Relaxed structures from a DFT study of one He atom on free-standing monolayer h-BN with a ten-atom hole (two fused rings) whose 8 rim atoms each carry one H; the relaxed defect's two sides differ

They can include metastable forms, forms that only their symmetry keeps from distorting, and reference structures, such as a clean host or a free molecule. Many lattices were held, and may come from another functional. Learned potentials proposed many of the starting structures, and made any amorphous part.

A sheet (43 B, 8 H, 1 He and 43 N atoms), relaxed in r2SCAN+rVV10:
95
Lattice="14.9898 8.6544 0 -14.9898 8.6544 0 0 0 14" pbc="T T F"
H 2.114 1.95 5.294
B 3.151 2.546 5.331
H 0.621 3.021 5.324
N 0.624 4.027 5.342
N 3.13 3.971 5.348
N -3.136 1.81 5.431
H -0.884 1.89 5.397
B -4.389 2.534 5.443
B -1.897 2.528 5.408
N -4.379 3.971 5.438
N -1.88 3.957 5.4
N 5.623 3.971 5.39
B -5.628 4.693 5.447
B -3.129 4.688 5.423
B -0.626 4.693 5.382
B 1.873 4.698 5.357
B 4.378 4.696 5.38
B 6.872 4.692 5.42
N -10.607 6.124 5.43
N -8.118 6.131 5.439
N -5.624 6.132 5.443
N -3.127 6.129 5.431
N -0.63 6.136 5.408
N 1.876 6.139 5.391
N 4.374 6.136 5.405
N 6.869 6.134 5.434
B -11.858 6.846 5.411
B -9.367 6.852 5.422
B -6.873 6.853 5.437
B -4.375 6.851 5.441
B -1.877 6.853 5.43
B 0.623 6.853 5.412
B 3.123 6.857 5.411
B 5.621 6.856 5.43
N -11.829 8.268 5.376
N -9.368 8.296 5.399
N -6.873 8.295 5.429
N -4.375 8.292 5.448
N 0.623 8.295 5.442
N 3.123 8.297 5.44
N 5.621 8.298 5.45
H 12.91 8.474 5.431
H -12.702 8.771 5.363
B -10.621 9.015 5.375
B -8.122 9.016 5.41
B -5.625 9.014 5.441
B 11.852 9.032 5.439
N -10.618 10.467 5.357
N -8.119 10.46 5.405
N -5.624 10.456 5.446
B -9.364 11.184 5.383
B -6.871 11.18 5.429
N -6.872 12.622 5.436
N 1.915 14.765 5.431
H 1.042 15.268 5.423
N -6.874 3.969 5.458
B -8.123 4.69 5.454
N 9.361 6.133 5.461
B 8.117 6.854 5.452
B 10.613 6.851 5.47
N -1.878 8.293 5.451
N 8.119 8.298 5.46
N 10.623 8.304 5.453
B -3.127 9.013 5.458
B -0.627 9.012 5.458
B 1.872 9.015 5.451
B 4.371 9.018 5.454
B 6.869 9.018 5.46
B 9.366 9.019 5.459
N -3.127 10.453 5.473
N -0.628 10.453 5.478
N 1.872 10.456 5.47
N 4.37 10.459 5.468
N 6.867 10.459 5.467
N 9.361 10.461 5.457
B -4.377 11.175 5.465
B -1.878 11.169 5.483
B 0.622 11.172 5.478
B 3.121 11.18 5.47
B 5.618 11.18 5.467
B 8.112 11.182 5.461
N -4.379 12.615 5.474
N -1.874 12.613 5.496
N 0.616 12.616 5.483
N 3.121 12.619 5.467
N 5.621 12.62 5.463
B -5.624 13.343 5.458
B -3.131 13.338 5.489
B -0.63 13.308 5.498
B 1.872 13.346 5.462
B 4.372 13.341 5.454
H -0.632 14.504 5.514
N -3.175 14.755 5.491
H -2.305 15.26 5.497
He 10.809 8.402 8.706

A sheet (43 B, 8 H, 1 He and 43 N atoms), relaxed in r2SCAN+rVV10:
95
Lattice="14.9898 8.6544 0 -14.9898 8.6544 0 0 0 14" pbc="T T F"
N -11.826 8.267 5.917
H -12.699 8.77 5.882
N 1.915 14.763 5.94
H 1.043 15.267 5.907
H 2.111 1.952 6.034
N -10.607 6.124 6.028
B -11.857 6.845 5.956
B -10.622 9.015 6.001
N -10.62 10.468 6.046
B 1.87 13.346 6.032
B 3.148 2.546 6.072
N 3.127 3.97 6.141
N 5.621 3.971 6.148
N -8.12 6.131 6.125
B -9.368 6.852 6.066
N -9.368 8.297 6.054
B -8.123 9.017 6.11
N -8.121 10.461 6.126
N 1.869 10.457 6.139
B -9.366 11.185 6.107
B 0.62 11.174 6.136
B 3.118 11.181 6.124
N 0.613 12.618 6.09
N 3.119 12.62 6.075
N 5.619 12.62 6.132
B -0.632 13.31 6.132
B 4.371 13.341 6.075
H -0.634 14.506 6.114
H 0.62 3.021 6.241
N -6.876 3.97 6.204
N 0.623 4.027 6.234
B -8.125 4.691 6.153
B -5.631 4.694 6.222
B 1.872 4.697 6.189
B 4.375 4.696 6.157
B 6.869 4.692 6.189
N -5.627 6.133 6.203
N -3.128 6.13 6.242
N -0.633 6.136 6.233
N 1.874 6.139 6.193
N 4.371 6.136 6.183
N 6.866 6.134 6.215
B -6.875 6.854 6.16
B -4.377 6.852 6.219
B -1.879 6.854 6.232
B 0.62 6.854 6.208
B 3.121 6.858 6.184
B 5.618 6.857 6.202
B 8.113 6.854 6.243
N -6.875 8.296 6.152
N -4.378 8.293 6.208
N -1.88 8.294 6.216
N 0.62 8.296 6.191
N 3.12 8.298 6.177
N 5.618 8.298 6.205
B -5.627 9.015 6.184
B -3.129 9.014 6.212
B -0.629 9.013 6.195
B 1.869 9.017 6.169
B 4.369 9.019 6.18
B 6.866 9.019 6.225
N -5.627 10.457 6.19
N -3.129 10.455 6.21
N -0.63 10.455 6.175
N 4.367 10.46 6.158
N 6.864 10.46 6.211
B -6.874 11.181 6.172
B -4.379 11.176 6.209
B -1.88 11.171 6.194
B 5.616 11.181 6.167
B 8.109 11.184 6.228
N -6.875 12.623 6.198
N -4.381 12.616 6.228
N -1.875 12.615 6.195
B -5.627 13.344 6.23
B -3.133 13.339 6.238
N -3.138 1.811 6.302
H -0.887 1.889 6.319
B -4.392 2.535 6.275
B -1.899 2.528 6.3
N -4.382 3.972 6.258
N -1.882 3.957 6.277
B -3.131 4.689 6.26
B -0.628 4.693 6.251
N 9.358 6.133 6.256
B 10.61 6.851 6.283
N 8.116 8.298 6.253
N 10.621 8.305 6.297
H 12.91 8.477 6.329
B 9.362 9.02 6.273
B 11.85 9.033 6.311
N 9.358 10.462 6.265
N -3.178 14.756 6.286
H -2.307 15.261 6.299
He -14.382 8.349 8.118

A sheet (43 B, 8 H, 1 He and 43 N atoms), relaxed in r2SCAN+rVV10:
95
Lattice="14.9898 8.6544 0 -14.9898 8.6544 0 0 0 14" pbc="T T F"
He 0.16 17.185 5.851
N -11.827 8.267 7.633
H -12.698 8.771 7.593
H 1.043 15.266 7.631
H 2.111 1.953 7.683
B 3.148 2.547 7.738
N -10.608 6.124 7.747
B -11.858 6.845 7.676
B -10.622 9.016 7.702
N -10.62 10.469 7.729
B 1.87 13.345 7.749
N 1.915 14.763 7.665
N 3.126 3.971 7.811
N 5.62 3.972 7.829
B 4.375 4.697 7.835
N -8.121 6.132 7.845
B -9.369 6.853 7.781
N -9.369 8.297 7.76
B -8.124 9.017 7.808
N -8.121 10.462 7.814
N 1.868 10.457 7.843
B -9.366 11.185 7.79
B 0.619 11.173 7.84
B 3.118 11.181 7.833
N 0.613 12.618 7.8
N 3.119 12.619 7.791
B -0.632 13.311 7.839
B 4.37 13.342 7.794
H -0.635 14.506 7.819
H 0.619 3.02 7.935
N -6.877 3.97 7.935
N 0.621 4.026 7.925
B -8.126 4.691 7.876
B 1.87 4.697 7.868
B 6.869 4.693 7.877
N -5.628 6.134 7.924
N -0.633 6.136 7.938
N 1.873 6.139 7.876
N 4.371 6.137 7.866
N 6.866 6.135 7.91
B -6.876 6.855 7.874
B -4.378 6.853 7.934
B -1.88 6.854 7.942
B 0.62 6.854 7.901
B 3.12 6.858 7.869
B 5.618 6.857 7.895
N -6.875 8.296 7.855
N -4.378 8.294 7.913
N -1.88 8.294 7.921
N 0.62 8.296 7.887
N 3.12 8.298 7.871
N 5.618 8.299 7.907
B -5.627 9.016 7.884
B -3.13 9.014 7.916
B -0.63 9.013 7.896
B 1.869 9.016 7.867
B 4.368 9.019 7.881
B 6.865 9.019 7.938
N -5.627 10.457 7.883
N -3.13 10.455 7.91
N -0.63 10.455 7.876
N 4.367 10.46 7.866
N 6.864 10.461 7.931
B -6.874 11.181 7.862
B -4.379 11.177 7.907
B -1.88 11.172 7.896
B 5.615 11.181 7.883
N -6.875 12.624 7.889
N -4.381 12.616 7.93
N -1.875 12.616 7.901
N 5.619 12.621 7.852
B -5.627 13.345 7.933
B -4.394 2.536 8.031
N -4.383 3.973 8
N -1.883 3.958 8.016
B -5.632 4.694 7.954
B -3.132 4.69 7.994
B -0.629 4.693 7.963
N -3.13 6.13 7.96
N 9.358 6.134 7.973
B 8.113 6.855 7.954
B 10.609 6.851 8.02
N 8.115 8.299 7.974
B 9.361 9.021 8.015
N 9.357 10.463 8.01
B 8.108 11.184 7.959
B -3.133 13.34 7.95
N -3.178 14.756 8.016
H -2.307 15.261 8.041
N -3.14 1.813 8.081
H -0.888 1.894 8.12
B -1.9 2.531 8.076
N 10.619 8.305 8.055
H 12.904 8.477 8.149
B 11.846 9.034 8.1
